Relaxed structures from a DFT study of the Σ5 (001) twist grain boundary in C11b MoSi2

They can include metastable forms and reference structures, such as a clean host or a free molecule. Learned potentials proposed many of the starting structures, and made any amorphous part.

One form of the boundary (40 Mo and 80 Si atoms), relaxed in r2SCAN:
120
Lattice="5.0625 -5.0625 0 5.0625 5.0625 0 -4.0497 0 31.7789" pbc="T T T"
Si 4.553 -4.052 0.667
Si 5.567 -1.011 0.667
Si 2.534 -0.002 0.667
Si 6.581 2.026 0.67
Si 3.546 3.04 0.671
Mo 6.581 -3.038 1.948
Mo 3.544 -2.027 1.957
Mo 7.591 0 1.957
Mo 4.557 1.015 1.957
Mo 5.571 4.051 1.957
Si 4.551 -4.061 3.247
Si 5.557 -1.008 3.247
Si 2.543 -0.005 3.247
Si 3.549 3.049 3.248
Si 6.581 2.025 3.266
Si 1.519 2.025 4.491
Si 3.507 -2.043 4.58
Si 0.524 -1.05 4.58
Si 7.576 0.037 4.58
Si 4.593 1.03 4.58
Mo 4.509 -4.061 5.848
Mo 5.557 -0.965 5.848
Mo 2.543 -0.048 5.848
Mo 3.591 3.049 5.848
Mo 6.581 2.025 5.893
Si 1.519 2.025 6.841
Si 3.758 -2.066 7.185
Si 0.547 -0.799 7.185
Si 7.553 -0.214 7.185
Si 4.343 1.053 7.185
Si 3.757 -4.009 8.705
Si 2.49 -0.799 8.705
Si 5.61 -0.214 8.705
Si 4.342 2.997 8.704
Si 1.519 2.025 9.049
Mo 4.509 -2.013 10.041
Mo 7.605 -0.965 10.041
Mo 0.495 -0.048 10.041
Mo 3.591 1.001 10.041
Mo 6.581 2.025 9.997
Si 3.507 -4.032 11.309
Si 2.514 -1.05 11.309
Si 5.586 0.037 11.309
Si 4.593 3.02 11.309
Si 1.519 2.025 11.398
Si 1.519 -3.037 12.623
Si 4.551 -2.014 12.642
Si 0.495 -0.005 12.642
Si 3.549 1.001 12.642
Si 2.543 4.055 12.642
Mo 3.543 -4.048 13.932
Mo 2.529 -1.012 13.932
Mo 5.571 0 13.932
Mo 1.519 2.024 13.941
Mo 4.556 3.035 13.932
Si 1.519 -3.036 15.219
Si 4.554 -2.023 15.218
Si 0.503 -0.002 15.222
Si 3.547 1.01 15.222
Si 2.533 4.051 15.222
Si 3.542 -4.051 16.557
Si 2.528 -1.01 16.557
Si 5.572 0.002 16.557
Si 1.521 2.023 16.561
Si 4.556 3.036 16.56
Mo 1.519 -3.035 17.847
Mo 4.556 -2.024 17.838
Mo 0.504 0 17.847
Mo 3.546 1.012 17.847
Mo 2.532 4.048 17.847
Si 3.532 -4.055 19.137
Si 2.526 -1.001 19.137
Si 5.58 0.005 19.137
Si 1.524 2.014 19.137
Si 4.556 3.037 19.155
Si 4.556 -2.025 20.381
Si 1.482 -3.02 20.47
Si 0.489 -0.037 20.47
Si 3.561 1.05 20.47
Si 2.568 4.032 20.47
Mo 2.484 -1.001 21.737
Mo 5.58 0.048 21.737
Mo -1.53 0.965 21.737
Mo 1.566 2.013 21.737
Mo -0.506 -2.025 21.782
Si 4.556 -2.025 22.73
Si 1.733 -2.997 23.074
Si 0.465 0.214 23.074
Si 3.585 0.799 23.074
Si 2.318 4.009 23.074
Si 1.732 -1.053 24.594
Si -1.478 0.214 24.594
Si 5.528 0.799 24.594
Si 2.317 2.066 24.594
Si 4.556 -2.025 24.938
Mo 2.484 -3.049 25.931
Mo -0.506 -2.025 25.886
Mo 3.532 0.048 25.931
Mo 0.518 0.965 25.931
Mo 1.566 4.061 25.931
Si 1.482 -1.03 27.199
Si -1.501 -0.037 27.199
Si 5.551 1.05 27.199
Si 2.568 2.043 27.198
Si 4.556 -2.025 27.288
Si 2.526 -3.049 28.531
Si -0.506 -2.025 28.513
Si 3.532 0.005 28.532
Si 0.518 1.008 28.532
Si 1.524 4.061 28.532
Mo 0.504 -4.051 29.822
Mo 1.518 -1.015 29.822
Mo -1.516 0 29.822
Mo 2.531 2.027 29.822
Mo -0.506 3.038 29.831
Si 2.529 -3.04 31.108
Si -0.506 -2.026 31.108
Si 3.541 0.002 31.112
Si 0.508 1.011 31.112
Si 1.522 4.052 31.112

One form of the boundary (40 Mo and 80 Si atoms), relaxed in r2SCAN:
120
Lattice="5.0625 -5.0625 -0.0001 5.0625 5.0625 0 -4.0514 -2.0262 31.7777" pbc="T T T"
Si 4.554 -4.048 0.671
Si 5.568 -1.013 0.67
Si 2.534 0.003 0.667
Si 6.583 2.022 0.667
Si 3.542 3.036 0.667
Mo 5.569 4.05 1.948
Mo 6.579 -3.037 1.957
Mo 3.543 -2.023 1.957
Mo 7.594 -0.003 1.957
Mo 4.558 1.012 1.957
Si 4.545 -4.045 3.248
Si 2.536 0.011 3.247
Si 6.592 2.02 3.247
Si 3.539 3.026 3.247
Si 5.568 -1.012 3.266
Si 0.506 -1.013 4.491
Si 6.564 -3 4.58
Si 3.581 -2.007 4.58
Si 7.556 -0.018 4.58
Si 4.574 0.975 4.58
Mo 4.545 -4.002 5.848
Mo 2.579 0.012 5.848
Mo 6.592 1.977 5.848
Mo 3.496 3.026 5.848
Mo 5.569 -1.012 5.893
Si 0.507 -1.012 6.841
Si 3.33 -1.984 7.185
Si 7.808 -0.041 7.185
Si 4.597 1.227 7.185
Si 1.478 1.811 7.185
Si 4.596 -3.252 8.704
Si 3.329 -0.041 8.704
Si 6.54 1.225 8.704
Si 2.744 3.078 8.704
Si 0.505 -1.013 9.048
Mo 3.495 -5.052 10.041
Mo 2.578 -2.037 10.041
Mo 5.568 -1.013 9.996
Mo 1.529 1.059 10.041
Mo 4.544 1.977 10.041
Si 4.573 -3.001 11.308
Si 3.58 -0.018 11.308
Si 6.563 0.975 11.308
Si 2.493 3.054 11.308
Si 0.505 -1.013 11.398
Si 3.538 -5.052 12.642
Si 2.536 -2.036 12.642
Si 5.568 -1.013 12.622
Si 1.529 1.017 12.642
Si 4.545 2.019 12.642
Mo 1.516 -4.051 13.932
Mo 4.557 -3.038 13.932
Mo 0.505 -1.013 13.941
Mo 3.543 -0.002 13.932
Mo 2.53 3.038 13.932
Si 3.54 -5.062 15.222
Si 2.533 -2.026 15.222
Si 5.568 -1.013 15.214
Si 1.519 1.014 15.222
Si 4.554 2.022 15.222
Si 1.519 -4.048 16.556
Si 4.554 -3.04 16.556
Si 0.505 -1.013 16.563
Si 3.54 0.001 16.556
Si 2.533 3.036 16.556
Mo 3.543 -5.064 17.846
Mo 2.53 -2.024 17.846
Mo 5.568 -1.013 17.837
Mo 1.516 1.012 17.846
Mo 4.557 2.025 17.846
Si 1.529 -4.045 19.136
Si 4.545 -3.043 19.136
Si 3.538 0.01 19.136
Si 2.536 3.026 19.136
Si 0.505 -1.013 19.155
Si 5.568 -1.013 20.38
Si 3.58 -5.08 20.469
Si -0.489 -3.001 20.469
Si 2.494 -2.008 20.469
Si 1.501 0.975 20.469
Mo 1.529 -4.003 21.737
Mo 4.544 -3.085 21.737
Mo 3.495 0.011 21.737
Mo 2.578 3.026 21.737
Mo 0.506 -1.013 21.781
Si 5.568 -1.013 22.73
Si 3.329 -5.104 23.074
Si -0.466 -3.251 23.073
Si 2.745 -1.985 23.074
Si 1.477 1.226 23.074
Si 4.596 -3.837 24.593
Si 1.477 -3.252 24.592
Si -1.734 -1.985 24.593
Si 2.744 -0.042 24.593
Si 5.567 -1.014 24.937
Mo 2.577 -5.052 25.93
Mo -0.519 -4.003 25.93
Mo 3.494 -2.038 25.93
Mo 0.505 -1.013 25.885
Mo 1.529 1.976 25.93
Si 1.5 -3.001 27.197
Si -1.483 -2.008 27.197
Si 2.493 -0.019 27.197
Si -0.49 0.974 27.197
Si 5.567 -1.013 27.287
Si 2.535 -5.052 28.53
Si -0.519 -4.045 28.53
Si 3.537 -2.037 28.53
Si 0.505 -1.013 28.512
Si 1.528 2.019 28.53
Mo 0.504 -6.076 29.83
Mo 1.515 -3.038 29.82
Mo -1.52 -2.023 29.821
Mo 2.53 -0.003 29.821
Mo -0.506 1.011 29.821
Si 2.531 -5.061 31.11
Si -0.51 -4.047 31.11
Si 3.54 -2.029 31.111
Si 0.506 -1.013 31.107
Si 1.519 2.022 31.107

One form of the boundary (40 Mo and 80 Si atoms), relaxed in r2SCAN:
120
Lattice="5.0625 -5.0625 -0.0005 5.0625 5.0625 0.0001 -0.001 4.0488 32.0921" pbc="T T T"
Si 6.583 -3.039 0.669
Si 3.548 -2.028 0.671
Si 7.595 0.002 0.672
Si 4.554 1.013 0.666
Si 5.563 4.051 0.667
Mo 4.557 -4.05 1.967
Mo 5.573 -1.019 1.954
Mo 2.522 -0.009 1.952
Mo 6.589 2.033 1.952
Mo 3.54 3.045 1.953
Si 4.556 1.012 3.215
Si 6.57 -3.031 3.272
Si 3.56 -2.022 3.262
Si 7.605 -0.006 3.272
Si 5.553 4.047 3.261
Si 2.509 0.028 4.529
Si 6.603 1.998 4.529
Si 5.594 -1.027 4.6
Si 9.618 1.013 4.623
Si 3.519 3.053 4.6
Mo 4.556 1.013 5.699
Mo 3.564 -2.032 5.938
Mo 7.608 -0.028 5.875
Mo 1.505 2.053 5.874
Mo 5.549 4.057 5.937
Si 2.554 0.026 6.952
Si 6.558 2 6.952
Si 5.288 -0.701 7.336
Si 9.619 1.013 7.254
Si 3.822 2.727 7.335
Si 3.738 -2.252 8.711
Si 5.374 4.276 8.71
Si 7.087 -1.518 8.792
Si 3.011 0.483 9.094
Si 6.099 1.542 9.094
Mo 5.069 -0.526 10.108
Mo 4.041 2.552 10.108
Mo 8.126 0.492 10.172
Mo 0.984 1.533 10.171
Mo 7.087 3.544 10.346
Si 4.064 -2.556 11.446
Si 7.086 -1.518 11.423
Si 5.046 4.581 11.445
Si 3.009 0.528 11.517
Si 6.102 1.497 11.517
Si 5.058 -0.522 12.785
Si 8.105 0.495 12.774
Si 1.005 1.53 12.774
Si 4.053 2.547 12.784
Si 7.086 3.544 12.83
Mo 3.044 0.515 14.093
Mo 6.066 1.51 14.094
Mo 9.117 2.527 14.093
Mo 2.025 3.544 14.078
Mo 5.055 4.561 14.093
Si 5.063 -0.514 15.378
Si 8.098 0.506 15.378
Si 1.012 1.521 15.377
Si 4.048 2.539 15.375
Si 7.085 3.543 15.377
Si 3.037 0.508 16.715
Si 6.074 1.512 16.717
Si 9.111 2.53 16.715
Si 2.025 3.544 16.714
Si 5.059 4.564 16.714
Mo 5.068 -0.51 17.999
Mo 8.098 0.506 18.014
Mo 1.006 1.523 17.999
Mo 4.057 2.54 17.998
Mo 7.078 3.535 17.999
Si 3.037 0.506 19.262
Si 6.07 1.504 19.308
Si 9.118 2.52 19.318
Si 2.017 3.555 19.318
Si 5.065 4.572 19.307
Si 5.076 -0.531 20.647
Si 4.021 2.553 20.575
Si 7.114 3.522 20.575
Si 6.059 6.607 20.646
Si 3.036 5.569 20.669
Mo 3.036 0.507 21.746
Mo 9.139 2.517 21.921
Mo 1.996 3.558 21.92
Mo 6.081 1.499 21.984
Mo 5.054 4.577 21.984
Si 4.024 2.509 22.998
Si 7.112 3.567 22.998
Si 3.036 5.569 23.3
Si 4.749 -0.226 23.382
Si 6.384 6.302 23.381
Si 6.3 1.323 24.757
Si 0.503 3.038 24.837
Si 4.834 4.751 24.756
Si 3.564 2.05 25.14
Si 7.568 4.025 25.14
Mo 4.574 -0.007 26.155
Mo 8.618 1.998 26.218
Mo 2.515 4.078 26.217
Mo 6.559 6.083 26.154
Mo 5.566 3.038 26.392
Si 6.604 0.998 27.492
Si 0.504 3.038 27.469
Si 4.529 5.078 27.492
Si 3.52 2.053 27.563
Si 7.614 4.023 27.563
Si 4.569 0.004 28.831
Si 2.518 4.056 28.82
Si 6.563 6.072 28.83
Si 3.552 7.082 28.82
Si 5.567 3.038 28.877
Mo 6.582 1.005 30.139
Mo 3.533 2.017 30.14
Mo 7.6 4.059 30.14
Mo 4.55 5.069 30.138
Mo 5.566 8.1 30.124
Si 4.56 -0.001 31.425
Si 5.568 3.037 31.426
Si 2.527 4.048 31.42
Si 6.574 6.078 31.421
Si 3.54 7.09 31.423

One form of the boundary (84 Mo and 168 Si atoms), relaxed in r2SCAN:
252
Lattice="10.1249 0 0.0003 0 10.1249 -0.0001 4.507 3.3733 33.5585" pbc="T T T"
Mo 0 0 0
Mo 4.047 2.026 -0.003
Mo 5.062 5.062 0
Mo 2.025 6.08 0.007
Mo 9.117 7.086 0.003
Mo 6.079 8.099 0.003
Mo 3.031 9.112 0.005
Si 2.02 1.014 1.289
Si 9.113 2.023 1.295
Si 6.078 3.036 1.285
Si 3.03 4.054 1.29
Si 10.124 5.063 1.295
Si 7.091 6.074 1.294
Si 4.048 7.089 1.291
Si 1.011 8.101 1.301
Si 8.106 9.111 1.296
Si 5.066 10.123 1.283
Si 7.094 1.006 2.632
Si 4.045 2.035 2.607
Si 0.999 3.029 2.627
Si 8.102 4.052 2.625
Si 5.062 5.061 2.62
Si 2.014 6.07 2.643
Si 9.12 7.092 2.637
Si 6.085 8.091 2.623
Si 3.037 9.124 2.633
Si 10.13 10.122 2.636
Mo 2.024 1.017 3.909
Mo 9.097 2.016 3.926
Mo 6.079 3.033 3.903
Mo 3.027 4.046 3.898
Mo 10.116 5.055 3.914
Mo 7.088 6.077 3.903
Mo 4.035 7.096 3.926
Mo 8.113 9.113 3.924
Mo 5.075 10.128 3.872
Mo 1.032 8.106 3.952
Si 7.075 0.983 5.219
Si 4.049 2.019 5.183
Si 0.949 3.059 5.233
Si 8.097 4.057 5.234
Si 5.082 5.06 5.195
Si 1.99 6.049 5.221
Si 9.13 7.047 5.239
Si 6.079 8.09 5.221
Si 3.076 9.15 5.215
Si 10.134 10.144 5.255
Si 2.005 1.162 6.513
Si 5.993 3.06 6.486
Si 3.041 4.037 6.511
Si 4.032 6.953 6.494
Si 5.033 10.103 6.462
Si 10.066 5.013 6.639
Si 7.077 6.063 6.595
Si 1.038 8.104 6.623
Si 8.183 9.017 6.552
Si 9.037 2.05 6.656
Mo 4.138 2.019 7.76
Mo 11.115 3.073 7.798
Mo 7.901 4.006 7.814
Mo 5.02 5.054 7.8
Mo 9.233 7.058 7.798
Mo 6.027 8.117 7.79
Mo 10.176 10.186 7.881
Si 3.369 8.2 8.372
Si 6.68 1.898 8.613
Si 2.616 4.791 8.745
Si 7.657 9.927 8.726
Si 2.536 10.347 8.663
Si 5.063 10.132 8.933
Si 1.252 6.563 8.957
Si 9.7 1.901 9.579
Si 9.272 4.783 9.575
Si 5.765 3.724 9.713
Si 4.791 6.783 9.715
Si 10.774 8.725 9.747
Si 2.725 2.597 9.771
Si 7.78 7.69 9.753
Mo 4.772 1.697 10.895
Mo 7.835 2.776 10.901
Mo 6.819 5.687 10.915
Mo 2.715 7.733 10.889
Mo 5.807 8.741 10.933
Mo 8.87 9.82 10.927
Mo 1.632 10.774 10.937
Mo 10.926 3.678 10.97
Mo 3.839 4.733 10.952
Mo 9.816 6.756 10.964
Si 1.778 5.74 12.144
Si 3.727 9.76 12.092
Si 6.825 10.836 12.1
Si 9.82 1.742 12.194
Si 2.795 2.676 12.23
Si 5.778 3.674 12.215
Si 8.842 4.705 12.192
Si 4.794 6.765 12.208
Si 7.806 7.788 12.222
Si 10.843 8.758 12.239
Si 4.792 1.644 13.499
Si 7.823 2.693 13.512
Si 10.875 3.722 13.531
Si 3.766 4.73 13.528
Si 6.817 5.734 13.511
Si 9.853 6.732 13.54
Si 2.761 7.76 13.514
Si 5.785 8.803 13.503
Si 8.816 9.807 13.521
Si 11.875 10.795 13.529
Mo 9.847 1.689 14.828
Mo 2.767 2.695 14.833
Mo 5.803 3.71 14.817
Mo 8.835 4.722 14.829
Mo 11.88 5.739 14.826
Mo 4.789 6.751 14.821
Mo 7.821 7.761 14.825
Mo 10.851 8.776 14.826
Mo 3.764 9.782 14.807
Mo 6.809 10.803 14.815
Si 4.786 1.684 16.104
Si 7.823 2.699 16.115
Si 10.864 3.713 16.117
Si 3.78 4.723 16.112
Si 6.81 5.734 16.11
Si 9.844 6.746 16.116
Si 2.76 7.76 16.11
Si 5.798 8.777 16.104
Si 8.831 9.791 16.112
Si 11.869 10.801 16.113
Si 2.764 2.697 17.446
Si 5.802 3.707 17.447
Si 11.873 5.738 17.449
Si 4.789 6.752 17.442
Si 7.823 7.764 17.448
Si 10.853 8.775 17.447
Si 3.769 9.785 17.441
Si 6.81 10.799 17.443
Si 8.835 4.721 17.454
Si 9.847 11.814 17.454
Mo 7.824 2.695 18.743
Mo 3.782 4.722 18.732
Mo 6.812 5.737 18.733
Mo 9.844 6.747 18.737
Mo 2.753 7.759 18.732
Mo 5.798 8.776 18.729
Mo 8.83 9.788 18.741
Mo 11.866 10.803 18.725
Mo 4.786 11.809 18.73
Mo 10.869 3.716 18.751
Si 2.758 2.703 20.03
Si 5.817 3.692 20.037
Si 11.872 5.738 20.045
Si 4.78 6.766 20.018
Si 7.816 7.764 20.047
Si 10.867 8.768 20.031
Si 3.758 9.776 20.027
Si 6.81 10.805 20.047
Si 8.848 4.695 20.055
Si 9.841 11.854 20.059
Si 3.79 4.74 21.32
Si 6.827 5.71 21.336
Si 8.855 9.824 21.343
Si 11.838 10.822 21.328
Si 9.839 6.733 21.351
Si 12.855 7.758 21.414
Si 5.791 8.793 21.367
Si 4.813 11.756 21.364
Si 7.808 2.662 21.459
Si 10.906 3.738 21.467
Mo 13.001 2.724 22.622
Mo 5.763 3.678 22.631
Mo 8.826 4.757 22.625
Mo 4.817 6.742 22.595
Mo 7.814 7.811 22.644
Mo 10.794 8.766 22.607
Mo 3.707 9.82 22.588
Mo 11.918 5.765 22.67
Mo 6.798 10.722 22.657
Mo 9.861 11.801 22.664
Si 3.859 4.773 23.812
Si 6.853 5.808 23.805
Si 9.842 6.715 23.844
Si 8.868 9.774 23.845
Si 11.908 10.901 23.788
Si 5.361 8.715 23.983
Si 4.933 11.597 23.979
Si 9.57 3.366 24.625
Si 13.381 6.935 24.602
Si 6.976 3.571 24.832
Si 12.017 8.707 24.814
Si 12.097 3.151 24.895
Si 7.953 11.6 24.945
Si 11.264 5.298 25.187
Mo 4.457 3.312 25.677
Mo 6.732 9.492 25.744
Mo 8.606 5.381 25.768
Mo 5.4 6.44 25.76
Mo 9.613 8.444 25.758
Mo 3.518 10.425 25.76
Mo 10.495 11.479 25.799
Si 13.595 5.394 26.936
Si 4.567 8.486 26.92
Si 5.596 11.448 26.902
Si 6.45 4.481 27.007
Si 7.556 7.435 26.963
Si 11.592 9.461 27.047
Si 12.628 12.336 27.046
Si 9.6 3.395 27.097
Si 10.601 6.545 27.065
Si 8.641 10.438 27.072
Si 4.499 3.354 28.303
Si 11.557 4.348 28.344
Si 8.554 5.408 28.338
Si 5.503 6.451 28.32
Si 12.643 7.449 28.337
Si 6.536 9.441 28.324
Si 13.684 10.439 28.326
Si 7.558 12.515 28.34
Si 9.551 8.438 28.363
Si 10.584 11.479 28.375
Mo 6.52 4.385 29.634
Mo 13.601 5.392 29.607
Mo 10.599 6.402 29.632
Mo 4.517 8.443 29.644
Mo 5.536 11.482 29.633
Mo 12.609 12.481 29.65
Mo 9.558 3.37 29.686
Mo 7.545 7.421 29.655
Mo 11.606 9.452 29.661
Mo 8.554 10.465 29.655
Si 4.503 3.376 30.922
Si 11.596 4.374 30.925
Si 8.548 5.407 30.936
Si 5.513 6.406 30.921
Si 12.619 7.429 30.915
Si 9.571 8.437 30.938
Si 6.531 9.446 30.933
Si 13.634 10.469 30.931
Si 7.539 12.492 30.927
Si 10.588 11.463 30.951
Si 9.567 3.375 32.275
Si 6.527 4.387 32.263
Si 13.622 5.397 32.257
Si 10.585 6.409 32.267
Si 7.542 7.424 32.264
Si 4.509 8.435 32.264
Si 11.603 9.444 32.269
Si 8.555 10.462 32.274
Si 5.52 11.475 32.263
Si 12.613 12.484 32.269
Mo 11.602 4.386 33.553
Mo 5.516 6.413 33.555
Mo 12.608 7.419 33.551

One form of the boundary (38 Mo and 76 Si atoms), relaxed in r2SCAN:
114
Lattice="5.0625 -5.0625 0.0036 5.0625 5.0625 -0.0035 0.8551 -3.4572 30.5008" pbc="T T T"
Si 4.564 -4.046 0.667
Si 5.565 -1.008 0.67
Si 2.53 -0.007 0.658
Si 6.586 2.029 0.669
Si 3.539 3.036 0.676
Mo 3.552 -2.04 1.947
Mo 5.554 4.043 1.943
Mo 6.581 -3.027 1.959
Mo 7.597 0.006 1.98
Mo 4.564 1.02 1.959
Si 2.507 0.005 3.195
Si 4.582 -4.051 3.277
Si 5.594 -1.025 3.275
Si 6.581 2.027 3.27
Si 3.535 3.053 3.259
Si 3.572 -2.031 4.54
Si 4.585 0.965 4.568
Si 5.534 4.038 4.583
Si 6.603 -3.007 4.678
Si 7.595 0.038 4.669
Mo 2.543 -0.048 5.652
Mo 5.575 -1.028 5.928
Mo 6.477 2.082 5.938
Mo 4.571 -4.077 5.95
Si 3.872 1.919 6.73
Si 3.514 -1.796 7.028
Si 8.042 -0.909 6.998
Si 0.592 -0.939 7.185
Si 3.363 -3.736 8.139
Si 6.378 -2.27 8.105
Si 2.547 0.1 8.125
Si 5.604 0.77 8.054
Mo 1.488 -2.278 9.301
Mo 4.486 -1.202 9.335
Mo 5.476 -4.265 9.372
Mo 3.483 1.865 9.397
Mo 7.462 -0.28 9.539
Si 9.573 -1.231 10.616
Si 2.452 -0.203 10.65
Si 3.461 -3.248 10.661
Si 6.462 -2.299 10.692
Si 5.493 0.809 10.66
Si 5.479 -4.287 11.988
Si 8.534 -3.247 11.994
Si 1.442 -2.246 11.975
Si 4.475 -1.225 11.99
Si 7.521 -0.226 12.031
Mo 3.469 -3.251 13.292
Mo 6.494 -2.253 13.301
Mo 9.551 -1.236 13.288
Mo 2.452 -0.223 13.288
Mo 5.484 0.799 13.295
Si 5.491 -4.274 14.583
Si 8.523 -3.258 14.582
Si 1.442 -2.244 14.581
Si 4.478 -1.229 14.582
Si 7.515 -0.221 14.582
Si 3.465 -3.257 15.916
Si 6.502 -2.25 15.917
Si 9.538 -1.234 15.918
Si 2.457 -0.22 15.916
Si 5.49 0.796 15.915
Mo 5.497 -4.278 17.203
Mo 8.529 -3.255 17.211
Mo 1.43 -2.242 17.211
Mo 4.486 -1.225 17.197
Mo 7.511 -0.228 17.206
Si 3.459 -3.252 18.468
Si 6.506 -2.254 18.508
Si 9.539 -1.233 18.523
Si 2.446 -0.232 18.505
Si 5.501 0.809 18.511
Si 5.487 -4.288 19.838
Si 8.528 -3.275 19.849
Si 4.519 -1.18 19.807
Si 7.52 -0.23 19.837
Si 1.408 -2.247 19.883
Mo 3.519 -3.198 20.959
Mo 7.497 -5.343 21.102
Mo 5.504 0.787 21.126
Mo 6.495 -2.276 21.163
Mo 9.493 -1.2 21.198
Si 5.376 -4.249 22.444
Si 8.433 -3.578 22.374
Si 4.603 -1.208 22.393
Si 7.618 0.258 22.36
Si 10.389 -2.54 23.313
Si 2.939 -2.57 23.501
Si 7.467 -1.683 23.47
Si 7.108 -5.397 23.768
Mo 6.41 0.598 24.548
Mo 4.504 -5.56 24.56
Mo 5.406 -2.45 24.57
Mo 8.437 -3.43 24.846
Si 3.386 -3.516 25.829
Si 4.377 -0.471 25.821
Si 5.447 -7.516 25.915
Si 6.395 -4.444 25.93
Si 7.409 -1.447 25.959
Si 4.399 -5.506 27.228
Si 5.387 -2.453 27.223
Si 2.383 -1.469 27.235
Si 6.399 0.573 27.221
Si 8.473 -3.483 27.304
Mo 6.417 -4.498 28.539
Mo 3.383 -3.485 28.518
Mo 4.399 -0.451 28.54
Mo 5.427 -7.521 28.556
Mo 7.428 -1.439 28.552
Si 7.441 -6.515 29.822
Si 4.394 -5.507 29.83
Si 8.451 -3.471 29.841
Si 5.416 -2.471 29.829
Si 6.416 0.567 29.831
